Relaxed surfaces of Co4Mn3Al (Im-3m)

Miller indices refer to the conventional cell with roughly a = 5.7 Å. A slab's termination, or an adsorbate's site, needn't be the most stable one. Unless it was free, the lattice is the bulk crystal's, which may come from another functional.

A (110) slab (3 Al, 12 Co and 9 Mn atoms, net moment 42.8 μB), relaxed in r2SCAN with the first 8 atoms held:
24
Lattice="4.911 0 0 -1.637 4.6301 0 0 0 24.3045" pbc="T T F"
Co 0.818 1.158 11.15
Mn 3.274 1.158 11.15
Mn 0 3.473 11.15
Co 2.455 3.473 11.15
Mn 0 0 13.155
Co 2.455 0 13.155
Co -0.818 2.315 13.155
Al 1.637 2.315 13.155
Co 0.831 1.175 7.056
Co 2.443 3.455 7.056
Mn 3.292 1.145 7.188
Mn -0.018 3.485 7.188
Al 0 0 9.133
Mn 1.637 2.315 9.117
Co 2.455 0 9.159
Co -0.818 2.315 9.159
Co 0.816 1.154 15.157
Mn 3.274 1.158 15.179
Mn 0 3.473 15.179
Co 2.458 3.476 15.157
Al 0 0 17.127
Mn 1.637 2.315 17.128
Co 2.455 0 17.214
Co -0.818 2.315 17.214

A (100) slab (4 Al, 16 Co and 12 Mn atoms, net moment 58.2 μB), relaxed in r2SCAN with the first 16 atoms held:
32
Lattice="5.6707 0 0 0 5.6707 0 0 0 24.2037" pbc="T T F"
Al 0 0 9.975
Mn 2.835 0 9.975
Mn 0 2.835 9.975
Mn 2.835 2.835 9.975
Co 1.418 1.418 11.393
Co 4.253 1.418 11.393
Co 1.418 4.253 11.393
Co 4.253 4.253 11.393
Mn 0 0 12.811
Mn 2.835 0 12.811
Mn 0 2.835 12.811
Al 2.835 2.835 12.811
Co 1.418 1.418 14.228
Co 4.253 1.418 14.228
Co 1.418 4.253 14.228
Co 4.253 4.253 14.228
Mn 0 0 7.109
Mn 2.835 0 7.114
Mn 0 2.835 7.114
Al 2.835 2.835 7.198
Co 1.421 1.421 8.526
Co 4.249 1.421 8.526
Co 1.421 4.249 8.526
Co 4.249 4.249 8.526
Mn 2.835 2.835 15.584
Al 0 0 15.666
Mn 2.835 0 15.666
Mn 0 2.835 15.666
Co 1.553 1.553 17.178
Co 4.118 1.553 17.178
Co 1.553 4.118 17.178
Co 4.118 4.118 17.178

A (310) slab (6 Al, 24 Co and 18 Mn atoms, net moment 88.7 μB), relaxed in r2SCAN with the first 16 atoms held:
48
Lattice="5.6707 0 0 -2.8353 8.9661 0 0 0 24.1428" pbc="T T F"
Co 1.418 1.793 10.726
Co 4.253 1.793 10.726
Mn 0 6.276 10.726
Mn 2.835 6.276 10.726
Mn 0 0 11.623
Al 2.835 0 11.623
Co -1.418 4.483 11.623
Co 1.418 4.483 11.623
Mn 0 2.69 12.52
Mn 2.835 2.69 12.52
Co -1.418 7.173 12.52
Co 1.418 7.173 12.52
Co 1.418 0.897 13.416
Co 4.253 0.897 13.416
Mn 0 5.38 13.416
Al 2.835 5.38 13.416
Co 1.475 0.311 7.134
Co 4.196 0.311 7.134
Mn 0 4.464 7.14
Mn 2.835 4.539 7.105
Co 1.452 2.581 7.944
Co 4.219 2.581 7.944
Mn 0 7.22 7.957
Al 2.835 7.229 7.974
Co -1.424 5.413 8.885
Co 1.424 5.413 8.885
Mn 0 0.882 8.971
Mn 2.835 0.877 9.009
Al 0 3.602 9.823
Mn 2.835 3.598 9.812
Co -1.424 8.055 9.819
Co 1.424 8.055 9.819
Co 1.414 3.588 14.325
Co 4.257 3.588 14.325
Mn 0 8.077 14.334
Mn 2.835 8.069 14.359
Al 0 1.802 15.131
Mn 2.835 1.809 15.15
Co -1.418 6.239 15.258
Co 1.418 6.239 15.258
Co 1.428 0.107 16.213
Co 4.243 0.107 16.213
Mn 0 4.409 16.192
Mn 2.835 4.389 16.186
Al 0 7.168 16.899
Mn 2.835 7.152 17.027
Co 1.431 2.321 17.051
Co 4.24 2.321 17.051

A (211) slab (5 Al, 20 Co and 15 Mn atoms, net moment 72.1 μB), relaxed in r2SCAN:
40
Lattice="4.911 0 0 0 8.0196 0 0 0 25.8552" pbc="T T F"
Co 3.961 2.027 7.145
Mn 1.531 2.032 7.197
Co 2.428 7.972 8.224
Al 4.864 4.032 8.33
Co 2.42 4.061 8.268
Mn 4.881 8.014 8.3
Mn 3.233 2.001 9.431
Co 0.874 6.001 9.371
Co 0.777 2.006 9.467
Mn 3.293 6.01 9.514
Co 4.091 0.008 10.614
Mn 1.632 4.011 10.602
Co 4.084 3.99 10.619
Al 1.637 8.011 10.604
Co 2.448 1.998 11.77
Mn 4.903 2.001 11.781
Mn 0.012 6.01 11.755
Co 2.454 6.013 11.783
Co 0.818 4.003 12.928
Al 3.274 4.003 12.928
Co 0.818 8.014 12.928
Mn 3.274 8.015 12.928
Mn 1.645 2.001 14.074
Co 4.1 1.998 14.085
Mn 1.625 6.01 14.101
Co 4.093 6.013 14.073
Co 2.457 0.008 15.241
Co 2.464 3.99 15.236
Mn 0.005 4.011 15.253
Al 0 8.011 15.251
Mn 3.255 6.01 16.341
Co 0.86 2.006 16.389
Mn 3.315 2.001 16.424
Co 0.763 6.001 16.485
Al 1.684 4.032 17.525
Co 4.128 4.061 17.587
Mn 1.667 8.014 17.556
Co 4.12 7.972 17.632
Mn 0.106 2.032 18.658
Co 2.587 2.027 18.711
